Relaxed structures: P63/mmc TaS2(0001) on Fm-3m Al(111)

3 cells of TaS2(0001) on 4 of Al(111), with [01-10] along [10-1]; the film is strained by −2.2% and −2.2% in the plane and +1.9% along its normal. The learned potential PET-MAD placed the film on the substrate, for up to three pairs of terminations. DFT then relaxed up to 6 Å on each side of the interface, with the rest of the substrate held and the rest of the film rigid, and the same atoms of each slab alone.

The interface (24 Al, 12 S and 6 Ta atoms), relaxed in r2SCAN+rVV10:
42
Lattice="5.6254 0 0 -2.8127 4.8717 0 0 0 38.4" pbc="T T F"
Al 1.405 0.803 7.595
Al 4.217 0.803 7.595
Al -0.002 3.239 7.595
Al 2.811 3.239 7.595
Al 0.002 1.62 9.913
Al 2.814 1.62 9.913
Al -1.405 4.056 9.913
Al 1.408 4.056 9.913
Al 0 0 12.21
Al 2.813 0 12.21
Al -1.406 2.436 12.21
Al 1.406 2.436 12.21
Al 1.406 0.812 14.506
Al 4.219 0.812 14.506
Al 0 3.248 14.506
Al 2.813 3.248 14.506
Al 2.787 1.607 16.807
Al 0.005 1.651 16.806
Al -1.452 4.077 16.802
Al 1.392 4.074 16.833
Al 4.197 2.441 19.011
Al 2.822 0.085 19.22
Al 1.297 2.439 19.221
Al 2.841 4.814 19.22
S 3.258 0.811 21.548
S 0.466 2.449 21.553
S 3.253 4.083 21.552
Ta 5.133 0.831 23.158
Ta 2.336 2.442 23.158
Ta -0.494 4.065 23.156
S 3.261 0.818 24.72
S 0.453 2.448 24.717
S 3.26 4.073 24.718
S 1.381 0.824 27.674
S 4.194 2.447 27.674
S 1.381 4.071 27.674
Ta 5.129 0.823 29.243
Ta 2.316 2.447 29.243
Ta -0.496 4.071 29.243
S 1.381 0.822 30.825
S 4.194 2.446 30.825
S 1.381 4.07 30.825

The strained slab of P63/mmc TaS2(0001) alone (12 S and 6 Ta atoms), relaxed in r2SCAN+rVV10:
18
Lattice="5.6254 0 0 -2.8127 4.8717 0 0 0 22.4" pbc="T T F"
S 3.252 0.82 6.566
S 0.439 2.444 6.566
S 3.252 4.068 6.566
Ta 5.129 0.824 8.146
Ta 2.316 2.448 8.146
Ta -0.497 4.071 8.146
S 3.254 0.824 9.717
S 0.441 2.448 9.717
S 3.254 4.072 9.717
S 1.373 0.825 12.698
S 4.186 2.449 12.698
S 1.373 4.073 12.698
Ta 5.121 0.825 14.267
Ta 2.308 2.448 14.267
Ta -0.505 4.072 14.267
S 1.373 0.823 15.849
S 4.185 2.447 15.849
S 1.373 4.071 15.849
